Relaxed surfaces of BaCaTe4 (I422)

Miller indices refer to the conventional cell with roughly a = 7.0 Å, c = 8.5 Å. A slab's termination, or an adsorbate's site, needn't be the most stable one. Unless it was free, the lattice is the bulk crystal's, which may come from another functional.

A (112) slab (5 Ba, 5 Ca and 20 Te atoms), relaxed in r2SCAN+rVV10:
30
Lattice="6.5432 0 0 0 9.9834 0 0 0 30.5105" pbc="T T F"
Te 3.258 7.211 7.94
Te 4.098 3.897 8.577
Ba 1.296 0.001 8.67
Te 4.536 1.147 9.054
Ca 1.251 5.124 9.275
Te 5.385 7.623 9.705
Te 0.557 2.348 11.125
Ba 4.867 4.955 11.932
Te 1.479 8.906 11.952
Ca 4.855 0.044 12.086
Te 1.616 6.121 12.237
Te 2.653 2.581 12.983
Te 4.367 7.46 14.337
Te 5.418 1.096 15.255
Te 5.418 3.886 15.255
Ca 2.146 4.985 15.255
Ba 2.146 9.978 15.255
Te 6.468 7.46 16.173
Te 1.639 2.581 17.528
Te 2.676 6.121 18.273
Ca 5.98 0.044 18.424
Ba 5.969 4.955 18.578
Te 2.813 8.906 18.559
Te 3.735 2.348 19.386
Te 5.45 7.623 20.806
Ca 3.041 5.124 21.235
Te 6.299 1.147 21.456
Ba 2.996 0.001 21.841
Te 0.194 3.897 21.934
Te 1.034 7.211 22.57

A (100) slab (5 Ba, 5 Ca and 20 Te atoms), relaxed in r2SCAN+rVV10:
30
Lattice="7.0593 0 0 0 8.4608 0 0 0 31.8888" pbc="T T F"
Te 1.21 1.771 7.908
Te 5.849 6.69 7.908
Ba 3.53 4.23 8.721
Ca 3.53 0 9.406
Te 6.17 2.147 9.726
Te 0.889 6.314 9.726
Te 2.606 2.245 11.444
Te 4.453 6.216 11.444
Ba 0 0 12.321
Ca 0 4.23 12.402
Te 4.568 2.138 13.426
Te 2.492 6.323 13.426
Te 0.979 2.078 14.947
Te 6.08 6.383 14.947
Ca 3.53 0 15.944
Ba 3.53 4.23 15.944
Te 6.08 2.078 16.942
Te 0.979 6.383 16.942
Te 2.492 2.138 18.463
Te 4.568 6.323 18.463
Ca 0 4.23 19.487
Ba 0 0 19.568
Te 4.453 2.245 20.445
Te 2.606 6.216 20.445
Te 0.889 2.147 22.163
Te 6.17 6.314 22.163
Ca 3.53 0 22.482
Ba 3.53 4.23 23.168
Te 5.849 1.771 23.981
Te 1.21 6.69 23.981

A (101) slab (6 Ba, 6 Ca and 24 Te atoms), relaxed in r2SCAN+rVV10:
36
Lattice="7.0593 0 0 0 11.019 0 0 0 32.0611" pbc="T T F"
Te 4.702 4.758 8.023
Te 0.867 0.018 8.172
Ca 0.065 2.856 8.774
Te 2.742 4.219 9.96
Te 6.348 9.918 10.192
Ba 6.933 6.524 10.375
Ba 3.454 0.771 10.476
Te 5.942 3.251 11.548
Te 2.351 8.693 11.471
Te 4.647 7.627 12.67
Te 1.127 2.102 12.76
Ca 0.056 9.783 13.427
Ca 3.512 4.269 13.466
Te 0.865 6.505 13.788
Te 4.382 1.023 13.891
Te 6.055 5.204 15.443
Te 2.514 10.739 15.506
Ba 3.485 7.482 15.974
Ba 7.015 1.975 16.087
Te 2.525 4.253 16.618
Te 6.044 9.737 16.555
Te 0.853 8.434 18.17
Te 4.395 2.952 18.273
Ca 7.042 5.188 18.595
Ca 3.586 10.693 18.634
Te 4.657 7.356 19.301
Te 1.117 1.831 19.391
Te 2.413 6.206 20.513
Te 5.88 0.764 20.59
Ba 6.983 8.686 21.585
Ba 3.403 2.933 21.687
Te 2.819 10.559 21.869
Te 6.272 5.238 22.101
Ca 3.595 6.602 23.287
Te 4.397 9.439 23.889
Te 1.172 4.7 24.039

A (110) slab (3 Ba, 3 Ca and 12 Te atoms), relaxed in r2SCAN+rVV10 with the first 6 atoms held:
18
Lattice="6.5432 0 0 -1.073 6.4546 0 0 0 29.382" pbc="T T F"
Te -0.537 3.227 12.892
Ba 0 0 13.994
Ca 2.735 3.227 13.994
Te 3.272 0 15.097
Te 0.526 2.327 16.49
Te 4.944 4.128 16.49
Te 4.013 0.052 7.663
Ba 2.885 3.186 8.681
Ca 6.323 0.096 9.575
Te -0.434 3.346 10.077
Te 2.288 0.972 11.489
Te 3.118 5.397 11.6
Te 1.996 6.259 18.011
Ca 6.311 0.113 18.461
Ba 2.765 3.055 19.307
Te 6.025 2.424 20.639
Te 1.921 5.92 21.281
Te 4.639 6.282 21.584

A (411) slab (7 Ba, 7 Ca and 28 Te atoms), relaxed in r2SCAN+rVV10 with the first 16 atoms held:
42
Lattice="11.019 0 0 3.5356 11.4009 0 0 0 27.2737" pbc="T T F"
Ba 3.536 9.215 11.539
Te 11.025 1.266 11.627
Te 11.3 8.341 12.291
Ca 7.771 0.392 12.378
Te 6.79 9.48 12.661
Te 9.039 5.281 12.934
Ba 4.523 2.969 13.217
Te 4.529 6.42 13.305
Te 1.268 2.094 13.969
Ca 12.293 5.546 14.056
Te 7.777 3.233 14.339
Te 13.562 10.435 14.612
Ba 9.045 8.123 14.895
Te 5.516 0.173 14.983
Te 5.791 7.248 15.647
Ca 5.797 10.7 15.735
Te 10.462 1.169 7.921
Ba 9.142 10.282 8.228
Te 5.124 2.315 8.3
Te 5.93 9.242 8.896
Te 12.396 10.813 9.37
Ca 2.327 1.041 9.506
Te 3.767 6.315 9.69
Ba 10.019 4.025 9.797
Te 9.869 7.49 10.01
Te 6.67 3.191 10.462
Ca 6.751 6.729 10.874
Te 2.267 4.333 10.977
Te 4.71 0.041 11.368
Te 12.402 8.225 15.796
Te 3.523 4.195 16.344
Ba 10.075 1.856 16.747
Te 10.129 5.376 16.751
Ca 6.784 4.579 16.954
Te 6.602 1.197 17.392
Te 2.4 1.958 17.58
Te 7.883 9.33 17.984
Ca 11.188 9.708 18.251
Ba 3.525 7.178 18.382
Te 14.247 10.502 18.567
Te 11.153 6.561 19.05
Te 6.949 6.957 19.093

A (110) slab (3 Ba, 3 Ca and 12 Te atoms), relaxed in r2SCAN+rVV10 with the first 8 atoms held:
18
Lattice="6.5432 0 0 -1.073 6.4546 0 0 0 30.7751" pbc="T T F"
Te 2.209 0.901 12.892
Te 3.261 5.554 12.892
Te -0.537 3.227 14.285
Ba 0 0 15.388
Ca 2.735 3.227 15.388
Te 3.272 0 16.49
Te 0.526 2.327 17.883
Te 4.944 4.128 17.883
Te 5.282 5.484 8.217
Te 3.827 0.037 8.836
Ba 2.968 3.317 10.079
Ca 6.32 0.326 10.931
Te -0.412 3.584 11.435
Te 3.603 0.182 19.34
Ca -0.715 6.288 19.844
Ba 2.785 3.472 20.696
Te -0.591 3.782 21.939
Te 4.544 6.11 22.558

A (323) slab (7 Ba, 7 Ca and 28 Te atoms), relaxed in r2SCAN+rVV10 with the first 18 atoms held:
42
Lattice="11.019 0 0 0.987 11.8957 0 0 0 26.2541" pbc="T T F"
Ba 11.019 6.284 11.117
Te 3.254 5.134 11.201
Te 0.993 11.265 11.294
Te 2.255 8.822 11.743
Te 10.026 3.057 11.837
Ca 2.261 1.907 11.921
Ba 5.51 9.426 12.725
Te 8.764 8.276 12.809
Te 5.516 2.511 12.903
Te 6.778 0.068 13.351
Te 4.516 6.199 13.445
Ca 7.771 5.049 13.529
Ba 10.032 0.672 14.333
Te 3.254 11.418 14.417
Te 11.025 5.653 14.511
Te 1.268 3.21 14.96
Ca 2.261 8.191 15.137
Te 10.026 9.341 15.053
Te 4.469 10.669 7.994
Ba 1.255 11.882 7.957
Te 1.374 5.293 8.073
Te 11.053 8.753 8.422
Te 2.366 2.721 8.641
Ca 3.157 7.827 8.969
Ba 5.653 3.241 9.435
Te 6.411 8.109 9.535
Te 8.764 1.706 9.674
Te 4.534 0.004 10.246
Te 7.695 5.772 10.374
Ca 9 10.35 10.358
Te 7.658 2.605 16.012
Ba 4.402 3.96 16.217
Te 5.551 8.789 16.227
Te 6.894 6.359 16.38
Ca 7.594 11.29 16.404
Te 3.459 0.544 16.762
Ba 10.107 6.672 17.712
Te 10.78 11.683 17.761
Ca 0.794 2.391 17.918
Te 1.274 9.337 17.963
Te 2.048 5.164 18.327
Te 8.848 3.402 18.372

A (312) slab (6 Ba, 6 Ca and 24 Te atoms), relaxed in r2SCAN+rVV10 with the first 14 atoms held:
36
Lattice="6.5432 0 0 -2.146 16.3192 0 0 0 27.8756" pbc="T T F"
Te -0.537 12.389 11.849
Te 3.272 8.487 12.078
Te -0.526 5.794 12.4
Ba 1.073 1.002 12.951
Ca 0 9.161 12.951
Te 1.599 4.369 13.502
Te 4.345 1.676 13.823
Te -0.537 14.093 14.053
Te 2.209 11.4 14.374
Ba 3.808 6.608 14.925
Ca 2.735 14.768 14.925
Te 4.334 9.976 15.476
Te 0.537 7.283 15.797
Te 4.345 3.381 16.027
Te 0.921 1.222 8.202
Te -1.394 11.69 8.211
Ba -0.028 6.407 9.026
Te 0.199 9.786 9.521
Ca -1.142 14.614 9.644
Te 3.244 0.322 10.018
Te 3.237 6.573 10.009
Te 0.168 3.122 10.072
Ba 2.744 11.724 10.819
Ca 3.71 3.475 11.199
Te 3.088 15.103 11.666
Te 0.636 0.805 16.299
Ca 1.013 4.071 16.645
Ba 0.227 12.204 17.102
Te 0.525 15.55 17.738
Te 3.53 12.249 18.085
Te 0.371 8.778 18.162
Ca 3.581 9.035 18.365
Te 3.352 5.875 18.485
Ba 5.082 1.26 18.817
Te 5.796 4.709 19.244
Te 2.273 14.03 19.792

A (321) slab (12 Ba, 12 Ca and 48 Te atoms), relaxed in r2SCAN+rVV10 with the first 28 atoms held:
72
Lattice="13.0863 0 0 0.5891 16.8909 0 0 0 27.245" pbc="T T F"
Te 1.126 15.609 11.604
Te 7.669 15.609 11.604
Te 2.209 3.073 11.715
Te 8.752 3.073 11.715
Te 4.334 1.352 12.247
Te 10.878 1.352 12.247
Te 6.007 5.708 12.358
Te 12.55 5.708 12.358
Ba 5.47 9.117 12.458
Ba 12.013 9.117 12.458
Ca 2.735 6.033 13.412
Ca 9.278 6.033 13.412
Te 2.199 9.443 13.512
Te 8.742 9.443 13.512
Te 3.871 13.798 13.622
Te 10.414 13.798 13.622
Te 5.996 12.077 14.155
Te 12.54 12.077 14.155
Te 1.126 16.432 14.266
Te 7.669 16.432 14.266
Ba 6.543 2.95 14.366
Ba 13.086 2.95 14.366
Ca 4.397 16.758 15.319
Ca 10.94 16.758 15.319
Te 3.272 3.276 15.419
Te 9.815 3.276 15.419
Te 4.944 7.632 15.53
Te 11.487 7.632 15.53
Te 8.896 1.087 8.124
Te 0.87 15.344 8.064
Te 3.405 1.289 8.362
Ba 9.395 4.313 8.598
Ba 2.887 4.626 8.726
Te 9.736 12.681 8.672
Te 1.967 12.919 8.769
Te 12.64 4.53 9.744
Te 6.134 4.841 9.7
Ca 0.569 1.269 9.839
Te 1.277 9.83 9.844
Ca 6.418 1.582 9.851
Ba 10.906 15.55 10.124
Ba 4.33 15.209 10.276
Te 10.052 7.186 10.394
Te 2.988 7.66 10.473
Te 8.225 9.239 10.524
Te 11.677 12.042 10.467
Te 5.601 11.985 10.86
Ca 8.551 12.253 11.632
Ca 1.772 12.272 11.867
Te 0.646 6.016 15.849
Te 7.211 6.041 15.873
Te 2.088 10.114 16.247
Ba 1.769 13.638 16.504
Ba 8.359 13.649 16.467
Te 8.953 10.181 16.582
Ca 12.06 10.465 16.9
Te 5.223 12.755 17.089
Te 6.054 1.243 17.401
Te 12.566 1.268 17.432
Ca 6.024 9.781 17.434
Te 11.559 13.938 17.653
Te 2.461 16.825 17.821
Te 9.044 16.75 17.851
Te 9.588 3.878 18.145
Te 3.069 3.961 18.133
Ca 12.791 4.362 18.379
Ca 6.215 4.462 18.357
Ba 2.708 7.421 18.413
Ba 9.441 7.341 18.502
Te 13.082 12.237 19.186
Te 6.065 7.415 19.517
Te 12.647 7.143 19.592

A (211) slab (5 Ba, 5 Ca and 20 Te atoms), relaxed in r2SCAN+rVV10 with the first 10 atoms held:
30
Lattice="6.5432 0 0 1.6621 10.8929 0 0 0 29.1102" pbc="T T F"
Te 3.261 8.368 12.01
Ca 6.543 2.287 12.337
Ba 5.47 10.312 13.816
Te 2.209 4.232 14.142
Te 6.007 6.938 14.314
Te 2.199 10.817 14.796
Te 4.334 2.631 14.968
Ca 2.735 7.443 15.295
Ba 6.543 4.575 16.773
Te 4.944 9.388 17.1
Ba 1.898 10.887 7.954
Te 2.799 7.65 8.053
Te 5.146 5.226 8.287
Te 3.442 0.399 8.951
Te 6.874 3.17 9.2
Ca 5.499 8.104 9.666
Ba 2.622 5.236 10.571
Te 7.749 10.02 11.194
Te 3.329 1.825 11.344
Te 5.911 5.659 11.835
Te 0.667 1.149 17.333
Te 7.203 7.878 17.649
Te 3.25 5.245 17.834
Ca 3.959 1.47 18.453
Ba 2.62 9.771 19.969
Te 5.89 3.626 20.059
Ca 6.023 6.924 20.341
Te 2.92 6.251 20.406
Te 1.66 2.199 20.586
Te 5.889 10.039 20.895
